Relaxed point defects in Cu2MgSiS4 (Pmn21)

Each is one defect in a periodic cell, named by the atoms that it adds and removes. Nearby atoms may have rearranged, and its site needn't be the most stable one. Unless it was free, the lattice is the bulk crystal's, which may come from another functional.

Mg in place of one S atom (Cu16Mg9S31Si8, charge -4), loosely relaxed in r2SCAN+rVV10:
64
Lattice="7.5178 6.3788 -6.153 7.5178 -6.3788 -6.153 -7.5178 6.3788 -6.153" pbc="T T T"
S 7.517 4.334 -16.447
S 5.657 7.479 -16.215
Cu 5.619 5.259 -15.497
S 3.603 8.145 -13.375
S 3.75 1.953 -13.308
S 11.468 2.34 -13.27
S 5.63 5.399 -13.212
S 1.553 5.206 -12.986
Si 7.509 4.315 -12.861
S 7.616 1.316 -12.574
Cu 10.54 0.501 -12.43
Cu 13.221 1.048 -12.375
Cu 1.815 1.118 -12.358
Mg 3.662 4.217 -12.44
Cu 5.414 0.82 -12.28
Cu 5.487 7.458 -12.311
Cu 1.68 7.383 -12.186
Si -0.138 3.925 -12.09
S 7.518 4.393 -10.539
S 9.814 0.829 -10.217
S 7.374 -2.016 -10.074
S 1.939 1.232 -10.066
Mg 7.613 2.014 -10.122
S 5.381 7.45 -10.061
S 11.204 -2.284 -9.967
S 5.358 1.007 -9.991
S 3.805 4.13 -9.991
S 3.72 -2.132 -9.907
S -1.914 7.523 -9.916
S 2.042 7.605 -9.883
S 0.279 5.042 -9.52
Mg -0.035 2.712 -9.432
Cu 1.789 -0.957 -9.327
Si 11.368 1.975 -9.329
Si 3.721 2.13 -9.264
Cu 5.738 5.251 -9.306
Si 3.77 8.631 -9.232
Cu 9.309 -1.195 -9.102
Cu -1.905 5.207 -9.051
Cu 5.567 -1.075 -9.035
Cu 3.267 5.863 -8.565
Mg -0.013 8.764 -8.64
Mg 1.074 5.831 -7.469
S 7.523 -4.311 -7.194
S 1.712 -0.745 -7.063
S 3.795 2.082 -7.126
S 7.54 2.241 -7.082
S -5.82 5.299 -7.036
S 5.814 5.252 -7.005
S 5.798 -1.01 -6.806
S -0.176 2.188 -6.832
S -2.126 5.03 -6.777
Si 7.524 4.21 -6.294
Mg 3.562 4.373 -6.316
Cu 1.842 1.368 -6.192
Mg 3.665 -1.84 -6.148
Cu 5.755 1.176 -6.077
Mg -4.075 3.899 -6.139
Si -0.184 4.224 -6.095
S 2.174 0.962 -3.964
S 3.797 -2.331 -3.74
Mg 0.055 2.048 -3.408
Cu 1.82 -1.229 -3.191
Si 3.816 2.075 -3.141

Mg in place of one S atom (Cu16Mg9S31Si8, charge -1, atomic moments summing to 0.4 μB), relaxed in r2SCAN+rVV10:
64
Lattice="7.5178 6.3788 -6.153 7.5178 -6.3788 -6.153 -7.5178 6.3788 -6.153" pbc="T T T"
S 7.49 4.453 -16.43
S 5.506 7.494 -16.234
Cu 5.591 5.315 -15.504
S 3.773 1.908 -13.258
S 11.322 1.993 -13.321
S 3.829 8.347 -13.294
S 5.666 5.131 -13.226
S 1.707 5.401 -13.105
S 7.455 2.202 -12.939
Mg 6.105 7.449 -12.511
Cu 1.772 1.175 -12.399
Cu 13.244 1.168 -12.362
Si 7.459 4.269 -12.418
Cu 9.431 1.301 -12.263
Mg 3.626 4.115 -12.314
Cu 1.846 7.59 -12.349
Cu 5.615 1.033 -12.238
S -0.007 4.417 -10.267
S 7.456 4.419 -10.262
S 7.501 -1.723 -10.217
S 1.942 1.098 -10.131
S -1.977 7.454 -10.052
S 1.988 7.492 -10.069
S 5.407 7.467 -10.07
S 3.748 -2.232 -9.967
S 5.372 1.089 -9.966
S 9.587 1.088 -10.008
S 11.265 -2.278 -9.939
S 3.694 4.139 -9.879
Cu 1.877 -1.053 -9.362
Si 3.619 2.092 -9.256
Si 11.307 2.11 -9.293
Mg 7.481 2.16 -9.321
Cu 5.591 5.309 -9.264
Si 3.709 8.496 -9.296
Cu 5.579 -1.074 -9.207
Cu 9.431 -1.101 -9.215
Cu -1.846 5.289 -9.218
Cu 1.825 5.343 -9.223
Si -3.672 8.454 -9.237
Mg 0.001 8.625 -9.239
Mg -0.004 2.252 -9.075
S 7.498 -4.013 -7.05
S 1.731 -1.308 -7.1
S 3.388 1.928 -7.129
S -5.839 5.343 -7.013
S -1.639 5.306 -6.962
S 5.747 5.356 -6.982
S 1.783 5.589 -6.962
S 5.755 -0.965 -6.946
S 7.422 2.284 -6.87
Cu 0.782 2.213 -6.635
Si 7.488 -2.031 -6.252
Mg 3.656 4.195 -6.256
Mg -3.732 4.27 -6.269
Si 7.472 4.331 -6.254
Mg 3.793 -2.196 -6.18
Cu 5.426 1.224 -6.188
Si 0.193 4.294 -6.24
Cu 0.944 0.177 -5.535
S 2.125 1.102 -3.82
S 3.759 -2.221 -3.736
Mg 0.029 2.297 -3.51
Cu 1.826 -1.066 -3.168

Mg in place of one S atom (Cu16Mg9S31Si8, charge -3, atomic moments summing to 0.4 μB), loosely relaxed in r2SCAN+rVV10:
64
Lattice="7.5178 6.3788 -6.153 7.5178 -6.3788 -6.153 -7.5178 6.3788 -6.153" pbc="T T T"
S 7.502 4.417 -16.409
S 5.602 7.513 -16.175
Cu 5.628 5.313 -15.451
S 11.351 2.213 -13.26
S 3.614 8.255 -13.341
S 3.836 1.928 -13.235
S 5.635 5.426 -13.171
S 1.674 5.406 -13.052
S 7.835 0.989 -12.855
Si 7.479 4.315 -12.775
Cu 10.19 0.413 -12.421
Mg 3.71 4.205 -12.386
Cu 5.581 0.779 -12.307
Cu 1.874 1.17 -12.305
Cu 13.187 1.185 -12.3
Cu 5.415 7.453 -12.227
Cu 1.668 7.592 -12.249
Mg 7.625 1.899 -10.51
S 7.536 4.31 -10.511
S 7.402 -1.889 -10.238
S 9.797 0.835 -10.16
S -0.018 4.484 -10.16
S 5.391 1.003 -10.014
S 2.011 1.17 -10.019
S 5.389 7.456 -9.984
S 1.889 7.61 -9.954
S 3.709 -2.22 -9.895
S 3.78 4.152 -9.933
S -1.944 7.511 -9.93
S 11.257 -2.299 -9.845
Cu 1.833 -1.012 -9.277
Si 11.321 2.04 -9.306
Cu 5.832 5.252 -9.316
Cu 9.294 -1.222 -9.169
Si 3.766 2.141 -9.244
Cu -1.969 5.28 -9.204
Si -3.726 8.435 -9.222
Si 3.684 8.521 -9.223
Cu 5.578 -1.125 -9.143
Mg 0.04 2.306 -9.074
Mg -0.037 8.822 -8.644
Mg 1.336 5.671 -8.297
Cu 3.802 5.357 -7.843
S 3.786 2.145 -7.099
S 7.477 2.356 -7.06
S 1.71 -0.794 -7.019
S -1.957 5.017 -6.95
S -5.78 5.372 -6.974
S 5.927 5.467 -7.006
S 7.544 -4.014 -6.859
S 5.771 -0.908 -6.89
S -0.179 2.081 -6.687
Si 0.072 4.233 -6.423
Si 7.518 4.299 -6.26
Si 7.469 -1.994 -6.162
Mg 3.667 -1.947 -6.209
Mg -3.943 4.039 -6.157
Cu 1.899 1.319 -6.12
Cu 5.702 1.29 -6.072
Mg 2.701 4.172 -5.938
S 3.692 -2.294 -3.789
S 2.038 1.063 -3.833
Mg -0.047 2.288 -3.183
Cu 1.773 -1.144 -3.127

Mg in place of one Cu atom (Cu15Mg9S32Si8, charge +1), loosely relaxed in r2SCAN+rVV10:
64
Lattice="7.5178 6.3788 -6.153 7.5178 -6.3788 -6.153 -7.5178 6.3788 -6.153" pbc="T T T"
S 7.522 4.428 -16.386
S 5.49 7.408 -16.201
Cu 5.629 5.252 -15.401
S 11.272 1.923 -13.3
S 3.838 2.043 -13.309
S 3.759 8.262 -13.322
S 1.714 5.342 -13.125
S 5.841 5.37 -13.14
S 7.52 2.288 -12.991
Mg 1.847 1.086 -12.376
Mg 3.8 4.306 -12.355
Si 7.535 4.325 -12.359
Cu 5.668 1.117 -12.286
Cu 9.378 1.13 -12.31
Cu 13.157 1.092 -12.309
Cu 1.859 7.498 -12.313
Cu 5.661 7.512 -12.306
S 7.513 -1.889 -10.221
S 0 4.442 -10.234
S 7.517 4.435 -10.226
S 1.999 1.046 -9.957
S 5.446 1.033 -10.03
S 9.551 1.034 -10.05
S -2.036 7.414 -10.028
S 2.032 7.417 -10.05
S 5.459 7.395 -10.046
S 3.762 -2.293 -9.913
S 11.276 -2.266 -9.937
S 3.743 4.106 -9.914
Si 11.275 2.04 -9.301
Si 3.761 2.082 -9.253
Mg 7.51 2.184 -9.314
Si 3.75 8.424 -9.277
Mg 0.005 8.568 -9.284
Cu 1.895 -1.159 -9.22
Cu 5.607 -1.121 -9.221
Cu 9.419 -1.114 -9.235
Mg -0.063 2.234 -9.229
Cu 5.621 5.244 -9.24
Cu -1.893 5.251 -9.23
Cu 1.882 5.27 -9.235
S 3.744 1.965 -7.127
S 1.74 -1.033 -6.953
S 5.779 -1.014 -6.958
S -5.754 5.196 -6.995
S 5.832 5.335 -6.977
S -1.728 5.352 -6.964
S 1.717 5.36 -6.973
S 7.427 -4.049 -6.922
S 7.497 2.238 -6.853
S 0.01 2.304 -6.794
Mg 3.762 -2.215 -6.222
Si 7.5 -2.012 -6.21
Mg -3.679 4.084 -6.199
Mg 3.761 4.222 -6.235
Si 7.504 4.256 -6.204
Si 0.004 4.357 -6.198
Cu 1.865 1.117 -6.125
Cu 5.626 1.13 -6.137
S 3.779 -2.299 -3.774
S 2.037 1.036 -3.843
Mg -0.033 2.225 -3.253
Si 3.771 2.082 -3.161
Cu 1.911 -1.149 -3.123

Si in place of one S atom (Cu16Mg8S31Si9, charge -2), relaxed in r2SCAN+rVV10:
64
Lattice="7.5178 6.3788 -6.153 7.5178 -6.3788 -6.153 -7.5178 6.3788 -6.153" pbc="T T T"
S 7.517 4.454 -16.338
S 5.438 7.383 -16.252
Cu 5.6 5.259 -15.359
S 3.754 1.991 -13.271
S 11.281 1.99 -13.271
S 3.694 8.291 -13.3
S 1.717 5.339 -13.098
S 5.768 5.344 -13.088
S 7.517 2.336 -12.943
Cu 1.8 1.158 -12.367
Cu 13.235 1.156 -12.366
Cu 5.639 1.201 -12.274
Cu 9.395 1.204 -12.274
Mg 3.745 4.209 -12.33
Si 7.517 4.378 -12.34
Cu 1.822 7.48 -12.286
Cu 5.616 7.566 -12.239
S -0.001 4.382 -10.267
S 7.516 -1.819 -10.199
S 7.517 4.481 -10.194
S 2.079 1.004 -10.1
S 5.494 1.059 -10.016
S 9.54 1.06 -10.016
S 5.364 7.316 -9.966
S -1.987 7.441 -10.01
S 1.986 7.44 -10.011
S 3.764 -2.3 -9.929
S 11.267 -2.3 -9.929
S 3.721 4.084 -9.884
Si 3.751 2.038 -9.272
Si 11.284 2.038 -9.273
Mg 0 2.13 -9.314
Mg 7.517 2.23 -9.279
Cu 1.915 -1.119 -9.204
Cu 5.605 -1.115 -9.213
Cu 9.427 -1.113 -9.211
Cu 5.596 5.181 -9.152
Cu -1.843 5.268 -9.214
Cu 1.841 5.268 -9.213
Si -3.731 8.432 -9.248
Si 3.729 8.431 -9.248
Mg 0 8.609 -9.227
S 3.825 1.912 -7.147
S 7.517 -4.089 -7.04
S -1.725 5.468 -6.952
S 1.72 5.469 -6.951
S 1.747 -1.033 -6.934
S 5.798 -1.041 -6.945
S -5.775 5.314 -6.9
S 5.77 5.313 -6.899
Si 0 2.179 -6.816
S 7.517 2.299 -6.83
Si 7.517 -2.136 -6.251
Mg 3.769 -2.17 -6.178
Mg -3.64 4.154 -6.239
Mg 3.633 4.152 -6.239
Si -0.002 4.314 -6.23
Si 7.516 4.324 -6.169
Cu 5.696 1.1 -6.131
Cu 1.903 1.193 -6.085
Mg 0 2.14 -4.167
S 2.152 0.937 -3.812
S 3.794 -2.295 -3.732
Cu 1.92 -1.198 -2.999

Si in place of one Cu atom (Cu15Mg8S32Si9, charge +3), loosely relaxed in r2SCAN+rVV10:
64
Lattice="7.5178 6.3788 -6.153 7.5178 -6.3788 -6.153 -7.5178 6.3788 -6.153" pbc="T T T"
S 7.489 4.45 -16.357
S 5.449 7.401 -16.206
Cu 5.604 5.264 -15.371
S 11.299 1.955 -13.289
S 3.734 8.3 -13.305
S 3.691 1.919 -13.24
S 1.751 5.348 -13.122
S 5.826 5.386 -13.121
S 7.482 2.295 -12.982
Si 1.874 1.103 -12.375
Si 7.527 4.341 -12.363
Cu 5.638 1.122 -12.291
Cu 13.17 1.088 -12.317
Cu 9.381 1.159 -12.315
Mg 3.816 4.32 -12.325
Si 0.071 4.388 -12.29
Cu 1.857 7.508 -12.28
Cu 5.641 7.54 -12.301
S 7.523 -1.918 -10.22
S 2.019 1.039 -10.183
S 0.036 4.429 -10.184
S 7.529 4.458 -10.223
S 5.497 0.994 -10.04
S 9.543 1.029 -10.049
S -2.056 7.392 -10.035
S 2.021 7.418 -10.02
S 5.442 7.402 -10.042
S 3.756 -2.277 -9.923
S 11.268 -2.297 -9.877
S 3.752 4.114 -9.907
Cu 1.886 -1.138 -9.269
Si 11.247 2.048 -9.285
Si 3.865 2.101 -9.308
Mg 7.535 2.207 -9.326
Cu 5.633 5.258 -9.252
Si 3.741 8.439 -9.27
Mg -0.007 8.563 -9.273
Cu 5.624 -1.167 -9.217
Cu 9.41 -1.113 -9.239
Mg -0.124 2.208 -9.238
Cu -1.891 5.23 -9.24
Cu 1.903 5.282 -9.189
S 3.756 1.883 -7.2
S 5.844 -1.115 -6.957
S 1.732 -1.037 -7.003
S 5.756 5.333 -6.981
S -1.695 5.368 -6.983
S 7.543 2.318 -6.852
S -5.793 5.428 -6.95
S 1.749 5.369 -6.938
S 7.596 -4.199 -6.831
S -0.002 2.308 -6.82
Mg 3.746 -2.194 -6.189
Cu 1.843 1.114 -6.212
Cu 5.673 1.079 -6.181
Mg -3.622 4.117 -6.199
Mg 3.723 4.139 -6.206
Si 7.397 4.304 -6.15
Si 0.027 4.36 -6.203
S 2.01 1.015 -3.927
S 3.752 -2.281 -3.736
Mg -0.043 2.19 -3.295
Si 3.72 2.033 -3.237
Cu 1.91 -1.098 -3.084

Si in place of one Cu atom (Cu15Mg8S32Si9, charge +2, atomic moments summing to 0.6 μB), relaxed in r2SCAN+rVV10:
64
Lattice="7.5178 6.3788 -6.153 7.5178 -6.3788 -6.153 -7.5178 6.3788 -6.153" pbc="T T T"
S 7.531 4.446 -16.391
S 5.492 7.388 -16.214
Cu 5.631 5.238 -15.398
S 11.285 1.934 -13.294
S 3.756 8.248 -13.337
S 3.626 1.879 -13.215
S 5.802 5.343 -13.131
S 1.737 5.372 -13.119
S 7.467 2.279 -12.996
Si 1.73 0.979 -12.376
Si 7.515 4.322 -12.372
Cu 5.6 1.13 -12.28
Cu 13.2 1.128 -12.326
Cu 9.361 1.15 -12.329
Mg 3.77 4.262 -12.331
Cu 1.856 7.525 -12.299
Cu 5.66 7.507 -12.318
S 7.521 -1.896 -10.224
S 7.522 4.436 -10.238
S 0.022 4.46 -10.208
S 9.56 1.032 -10.066
S 2.064 1.077 -10.105
S 5.45 7.411 -10.055
S 5.489 1.04 -10.017
S -2.079 7.404 -9.984
S 2.025 7.436 -10.036
S 3.772 -2.275 -9.9
S 11.259 -2.308 -9.855
S 3.768 4.138 -9.9
Cu 1.899 -1.103 -9.266
Si 11.282 2.032 -9.312
Si 3.839 2.127 -9.259
Mg -0.07 2.228 -9.269
Mg 7.549 2.196 -9.309
Si 3.747 8.438 -9.271
Mg -0.011 8.577 -9.289
Cu 5.627 -1.118 -9.208
Cu 9.41 -1.104 -9.232
Cu -1.887 5.236 -9.219
Cu 1.901 5.29 -9.212
Cu 5.65 5.272 -9.239
S 3.725 1.97 -7.14
S 1.717 -1.037 -6.995
S -5.67 5.141 -7.02
S -1.698 5.365 -6.964
S 1.755 5.359 -6.951
S 5.856 5.358 -6.978
S 7.486 -4.002 -6.896
S 5.788 -0.993 -6.945
S -0.002 2.31 -6.833
S 7.49 2.253 -6.842
Mg 3.752 -2.197 -6.237
Si 7.525 -1.935 -6.177
Cu 1.836 1.109 -6.169
Mg -3.567 4.031 -6.169
Mg 3.789 4.223 -6.181
Si 7.505 4.265 -6.199
Si 0.033 4.359 -6.204
Cu 5.599 1.151 -6.107
S 1.982 0.998 -3.879
S 3.801 -2.308 -3.79
Mg -0.056 2.227 -3.262
Si 3.69 2.023 -3.166
Cu 1.932 -1.178 -3.135
